Relaxed structures from a DFT study of CH2N(CH)CH2 adsorbed on Pt(111)

They can include metastable forms and reference structures, such as a clean host or a free molecule. Learned potentials proposed many of the starting structures, and made any amorphous part.

A slab (C3H5NPt76), relaxed in rev-vdW-DF2 with the first 38 atoms held:
85
Lattice="12.1874 0 0 -6.0937 10.5546 0 0 0 25" pbc="T T F"
Pt 0 0 6
Pt 4.811 0.555 6
Pt 9.622 1.111 6
Pt 2.245 1.667 6
Pt 7.056 2.222 6
Pt -0.321 2.777 6
Pt 4.49 3.333 6
Pt 9.301 3.889 6
Pt 1.924 4.444 6
Pt 6.735 5 6
Pt -0.641 5.555 6
Pt 4.169 6.111 6
Pt -3.207 6.666 6
Pt 1.604 7.222 6
Pt 6.414 7.777 6
Pt -0.962 8.333 6
Pt 3.849 8.888 6
Pt -3.528 9.444 6
Pt 1.283 9.999 6
Pt 3.207 0.37 8.283
Pt 8.018 0.926 8.283
Pt 0.641 1.481 8.283
Pt 5.452 2.037 8.283
Pt 10.263 2.592 8.283
Pt 2.886 3.148 8.283
Pt 7.697 3.703 8.283
Pt 0.321 4.259 8.283
Pt 5.132 4.814 8.283
Pt -2.245 5.37 8.283
Pt 2.566 5.925 8.283
Pt 7.377 6.481 8.283
Pt 0 7.036 8.283
Pt 4.811 7.592 8.283
Pt -2.566 8.147 8.283
Pt 2.245 8.703 8.283
Pt -5.132 9.258 8.283
Pt -0.321 9.814 8.283
Pt 4.49 10.369 8.283
Pt 6.407 0.736 10.534
Pt 11.228 1.282 10.527
Pt 3.846 1.844 10.541
Pt 8.658 2.405 10.531
Pt 1.285 2.949 10.534
Pt 6.102 3.523 10.531
Pt -1.28 4.066 10.539
Pt 3.536 4.626 10.533
Pt 0.96 5.734 10.528
Pt 3.208 7.402 10.54
Pt 0.63 8.508 10.524
Pt 2.885 10.176 10.527
Pt 1.612 0.155 10.566
Pt 8.352 5.207 10.582
Pt 5.787 6.312 10.577
Pt -1.63 6.841 10.582
Pt -4.178 7.947 10.639
Pt 5.463 9.054 10.563
Pt -1.946 9.615 10.565
Pt 12.167 0.022 12.82
Pt 4.826 0.562 12.83
Pt 9.614 1.103 12.828
Pt 2.244 1.673 12.836
Pt 7.056 2.224 12.831
Pt -0.313 2.764 12.833
Pt 4.493 3.327 12.829
Pt 9.318 3.829 12.825
Pt 1.936 4.428 12.826
Pt 6.722 4.994 12.823
Pt -0.567 5.514 12.838
Pt 4.136 6.084 12.832
Pt 1.607 7.215 12.832
Pt -0.914 8.342 12.817
Pt 3.789 8.916 12.839
Pt 1.281 10.003 12.825
Pt -3.526 9.462 12.938
Pt -3.07 6.597 12.995
Pt 6.242 7.807 13.008
C -3.796 6.66 14.76
C -3.626 9.078 14.982
C 6.426 7.867 15.103
N -4.316 7.839 15.24
H 8.016 5.765 15.278
H -2.594 9.006 15.343
H 5.968 6.961 15.518
H 6.001 8.786 15.525
H -4.17 9.902 15.46

A slab (C3H5NPt76), relaxed in rev-vdW-DF2 with the first 38 atoms held:
85
Lattice="12.1874 0 0 -6.0937 10.5546 0 0 0 25" pbc="T T F"
Pt 0 0 6
Pt 4.811 0.555 6
Pt 9.622 1.111 6
Pt 2.245 1.667 6
Pt 7.056 2.222 6
Pt -0.321 2.777 6
Pt 4.49 3.333 6
Pt 9.301 3.889 6
Pt 1.924 4.444 6
Pt 6.735 5 6
Pt -0.641 5.555 6
Pt 4.169 6.111 6
Pt -3.207 6.666 6
Pt 1.604 7.222 6
Pt 6.414 7.777 6
Pt -0.962 8.333 6
Pt 3.849 8.888 6
Pt -3.528 9.444 6
Pt 1.283 9.999 6
Pt 3.207 0.37 8.283
Pt 8.018 0.926 8.283
Pt 0.641 1.481 8.283
Pt 5.452 2.037 8.283
Pt 10.263 2.592 8.283
Pt 2.886 3.148 8.283
Pt 7.697 3.703 8.283
Pt 0.321 4.259 8.283
Pt 5.132 4.814 8.283
Pt -2.245 5.37 8.283
Pt 2.566 5.925 8.283
Pt 7.377 6.481 8.283
Pt 0 7.036 8.283
Pt 4.811 7.592 8.283
Pt -2.566 8.147 8.283
Pt 2.245 8.703 8.283
Pt -5.132 9.258 8.283
Pt -0.321 9.814 8.283
Pt 4.49 10.369 8.283
Pt 1.611 0.173 10.524
Pt 6.418 0.766 10.525
Pt 11.246 1.31 10.527
Pt 3.852 1.854 10.535
Pt 8.685 2.433 10.539
Pt 1.304 2.979 10.546
Pt 6.108 3.536 10.53
Pt 8.341 5.193 10.545
Pt -4.174 7.937 10.545
Pt 0.645 8.541 10.533
Pt 5.464 9.067 10.531
Pt -1.924 9.618 10.525
Pt 2.901 10.202 10.532
Pt -1.248 4.109 10.578
Pt 3.539 4.647 10.557
Pt 0.988 5.764 10.623
Pt 5.727 6.29 10.616
Pt -1.572 6.826 10.595
Pt 3.218 7.407 10.58
Pt 4.832 0.56 12.831
Pt 9.662 1.172 12.83
Pt 2.272 1.585 12.831
Pt 7.098 2.276 12.832
Pt -0.287 2.764 12.817
Pt 4.574 3.291 12.806
Pt 9.352 3.926 12.847
Pt 6.758 5.022 12.849
Pt -3.194 6.676 12.847
Pt -0.984 8.372 12.825
Pt 3.906 8.971 12.815
Pt -3.519 9.423 12.826
Pt 1.304 10.142 12.819
Pt -6.064 10.551 12.827
Pt 2.01 4.282 12.859
Pt 1.607 7.494 12.867
Pt 6.385 7.764 12.854
Pt -0.525 5.565 13.036
Pt 4.052 6.1 13.103
C 2.693 5.281 14.466
C 0.275 5.52 15.017
C 1.713 7.457 14.968
N 1.601 6.063 15.058
H 3.214 4.682 15.229
H 0.273 4.468 15.323
H 2.695 7.836 15.268
H 0.866 7.989 15.414
H -0.406 6.143 15.611

A slab (C3H5NPt76), relaxed in rev-vdW-DF2 with the first 38 atoms held:
85
Lattice="12.1874 0 0 -6.0937 10.5546 0 0 0 25" pbc="T T F"
Pt 0 0 6
Pt 4.811 0.555 6
Pt 9.622 1.111 6
Pt 2.245 1.667 6
Pt 7.056 2.222 6
Pt -0.321 2.777 6
Pt 4.49 3.333 6
Pt 9.301 3.889 6
Pt 1.924 4.444 6
Pt 6.735 5 6
Pt -0.641 5.555 6
Pt 4.169 6.111 6
Pt -3.207 6.666 6
Pt 1.604 7.222 6
Pt 6.414 7.777 6
Pt -0.962 8.333 6
Pt 3.849 8.888 6
Pt -3.528 9.444 6
Pt 1.283 9.999 6
Pt 3.207 0.37 8.283
Pt 8.018 0.926 8.283
Pt 0.641 1.481 8.283
Pt 5.452 2.037 8.283
Pt 10.263 2.592 8.283
Pt 2.886 3.148 8.283
Pt 7.697 3.703 8.283
Pt 0.321 4.259 8.283
Pt 5.132 4.814 8.283
Pt -2.245 5.37 8.283
Pt 2.566 5.925 8.283
Pt 7.377 6.481 8.283
Pt 0 7.036 8.283
Pt 4.811 7.592 8.283
Pt -2.566 8.147 8.283
Pt 2.245 8.703 8.283
Pt -5.132 9.258 8.283
Pt -0.321 9.814 8.283
Pt 4.49 10.369 8.283
Pt 1.611 0.173 10.524
Pt 6.418 0.766 10.525
Pt 11.246 1.31 10.527
Pt 3.852 1.855 10.535
Pt 8.685 2.433 10.539
Pt 1.304 2.979 10.546
Pt 6.109 3.536 10.53
Pt 8.342 5.193 10.545
Pt -4.174 7.937 10.545
Pt 0.646 8.542 10.533
Pt 5.464 9.067 10.531
Pt -1.923 9.619 10.524
Pt 2.901 10.202 10.532
Pt -1.248 4.109 10.578
Pt 3.539 4.647 10.557
Pt 0.988 5.765 10.623
Pt 5.728 6.291 10.616
Pt -1.572 6.827 10.595
Pt 3.219 7.407 10.579
Pt 4.833 0.56 12.831
Pt 9.662 1.172 12.83
Pt 2.273 1.586 12.831
Pt 7.1 2.276 12.833
Pt -0.286 2.764 12.817
Pt 4.575 3.291 12.806
Pt 9.353 3.926 12.847
Pt 6.759 5.022 12.848
Pt -3.193 6.676 12.847
Pt -0.983 8.373 12.825
Pt 3.907 8.971 12.815
Pt -3.518 9.424 12.826
Pt 1.305 10.142 12.819
Pt -6.063 10.551 12.827
Pt 2.009 4.282 12.859
Pt 1.608 7.494 12.867
Pt 6.387 7.765 12.854
Pt -0.525 5.565 13.036
Pt 4.053 6.1 13.103
C 2.694 5.282 14.466
C 0.276 5.52 15.018
C 1.714 7.458 14.967
N 1.602 6.064 15.058
H 3.212 4.68 15.229
H 0.275 4.468 15.32
H 2.695 7.836 15.268
H 0.867 7.989 15.414
H -0.405 6.142 15.612

A slab (C3H5NPt76), relaxed in rev-vdW-DF2 with the first 38 atoms held:
85
Lattice="12.1874 0 0 -6.0937 10.5546 0 0 0 25" pbc="T T F"
Pt 0 0 6
Pt 4.811 0.555 6
Pt 9.622 1.111 6
Pt 2.245 1.667 6
Pt 7.056 2.222 6
Pt -0.321 2.777 6
Pt 4.49 3.333 6
Pt 9.301 3.889 6
Pt 1.924 4.444 6
Pt 6.735 5 6
Pt -0.641 5.555 6
Pt 4.169 6.111 6
Pt -3.207 6.666 6
Pt 1.604 7.222 6
Pt 6.414 7.777 6
Pt -0.962 8.333 6
Pt 3.849 8.888 6
Pt -3.528 9.444 6
Pt 1.283 9.999 6
Pt 3.207 0.37 8.283
Pt 8.018 0.926 8.283
Pt 0.641 1.481 8.283
Pt 5.452 2.037 8.283
Pt 10.263 2.592 8.283
Pt 2.886 3.148 8.283
Pt 7.697 3.703 8.283
Pt 0.321 4.259 8.283
Pt 5.132 4.814 8.283
Pt -2.245 5.37 8.283
Pt 2.566 5.925 8.283
Pt 7.377 6.481 8.283
Pt 0 7.036 8.283
Pt 4.811 7.592 8.283
Pt -2.566 8.147 8.283
Pt 2.245 8.703 8.283
Pt -5.132 9.258 8.283
Pt -0.321 9.814 8.283
Pt 4.49 10.369 8.283
Pt 1.587 0.194 10.541
Pt 3.851 1.853 10.543
Pt 1.276 2.961 10.53
Pt 3.552 4.615 10.54
Pt 0.971 5.731 10.531
Pt 5.783 6.285 10.53
Pt -1.606 6.853 10.539
Pt 3.218 7.402 10.537
Pt -4.175 7.968 10.531
Pt 0.642 8.507 10.514
Pt 5.45 9.078 10.541
Pt -1.924 9.638 10.539
Pt 6.424 0.755 10.557
Pt 11.189 1.299 10.593
Pt 8.663 2.413 10.585
Pt 6.126 3.483 10.603
Pt -1.298 4.073 10.57
Pt 8.348 5.176 10.562
Pt 2.897 10.195 10.552
Pt -0.003 0.021 12.847
Pt 4.81 0.569 12.835
Pt 2.264 1.683 12.835
Pt -0.269 2.8 12.835
Pt 1.951 4.456 12.829
Pt 6.72 5.054 12.829
Pt -0.602 5.588 12.823
Pt 4.178 6.119 12.837
Pt -3.21 6.727 12.824
Pt 1.623 7.218 12.827
Pt 6.413 7.808 12.834
Pt -0.966 8.347 12.83
Pt 3.856 8.886 12.834
Pt -3.533 9.471 12.828
Pt 1.258 9.935 12.769
Pt 4.513 3.342 12.855
Pt 9.344 3.985 12.936
Pt 9.633 1.134 12.969
Pt 7.077 2.258 13.013
C 8.316 1.576 14.493
C 9.184 3.893 14.967
H 7.957 0.707 15.061
H 8.328 4.514 15.271
N 8.89 2.509 15.427
H -2.087 4.23 15.466
C 9.167 2.163 16.647
H 8.957 1.146 16.975
H 9.63 2.891 17.311

A slab (C3H5NPt76), relaxed in rev-vdW-DF2 with the first 38 atoms held:
85
Lattice="12.1874 0 0 -6.0937 10.5546 0 0 0 25" pbc="T T F"
Pt 0 0 6
Pt 4.811 0.555 6
Pt 9.622 1.111 6
Pt 2.245 1.667 6
Pt 7.056 2.222 6
Pt -0.321 2.777 6
Pt 4.49 3.333 6
Pt 9.301 3.889 6
Pt 1.924 4.444 6
Pt 6.735 5 6
Pt -0.641 5.555 6
Pt 4.169 6.111 6
Pt -3.207 6.666 6
Pt 1.604 7.222 6
Pt 6.414 7.777 6
Pt -0.962 8.333 6
Pt 3.849 8.888 6
Pt -3.528 9.444 6
Pt 1.283 9.999 6
Pt 3.207 0.37 8.283
Pt 8.018 0.926 8.283
Pt 0.641 1.481 8.283
Pt 5.452 2.037 8.283
Pt 10.263 2.592 8.283
Pt 2.886 3.148 8.283
Pt 7.697 3.703 8.283
Pt 0.321 4.259 8.283
Pt 5.132 4.814 8.283
Pt -2.245 5.37 8.283
Pt 2.566 5.925 8.283
Pt 7.377 6.481 8.283
Pt 0 7.036 8.283
Pt 4.811 7.592 8.283
Pt -2.566 8.147 8.283
Pt 2.245 8.703 8.283
Pt -5.132 9.258 8.283
Pt -0.321 9.814 8.283
Pt 4.49 10.369 8.283
Pt 1.612 0.187 10.533
Pt 6.416 0.731 10.532
Pt 11.23 1.292 10.53
Pt 3.85 1.855 10.535
Pt 8.655 2.403 10.534
Pt 6.081 3.52 10.538
Pt -1.277 4.067 10.535
Pt 8.334 5.183 10.525
Pt -1.593 6.842 10.533
Pt -4.164 7.957 10.528
Pt 5.457 9.067 10.537
Pt -1.908 9.619 10.531
Pt 2.888 10.174 10.533
Pt 1.3 2.979 10.564
Pt 3.512 4.651 10.634
Pt 0.982 5.729 10.602
Pt 5.745 6.295 10.575
Pt 3.211 7.389 10.596
Pt 0.665 8.486 10.562
Pt 0.013 0 12.831
Pt 4.819 0.55 12.831
Pt 9.616 1.115 12.826
Pt 2.25 1.635 12.834
Pt 7.057 2.219 12.83
Pt -0.363 2.741 12.833
Pt 4.491 3.315 12.824
Pt 9.293 3.881 12.827
Pt 6.78 4.991 12.818
Pt -0.677 5.553 12.823
Pt -3.193 6.67 12.83
Pt 6.48 7.812 12.833
Pt -0.961 8.336 12.831
Pt 3.862 8.935 12.821
Pt -3.503 9.447 12.824
Pt 1.282 10.01 12.826
Pt 1.593 7.23 12.948
Pt 1.803 4.327 13.027
Pt 4.285 6.183 13.013
C 3.869 5.615 14.794
C 1.857 6.962 14.991
C 1.844 4.507 15.124
H 4.443 4.819 15.29
N 2.589 5.747 15.261
H 2.431 7.821 15.356
H 2.401 3.657 15.536
H 0.836 4.596 15.547
H 0.869 6.901 15.463
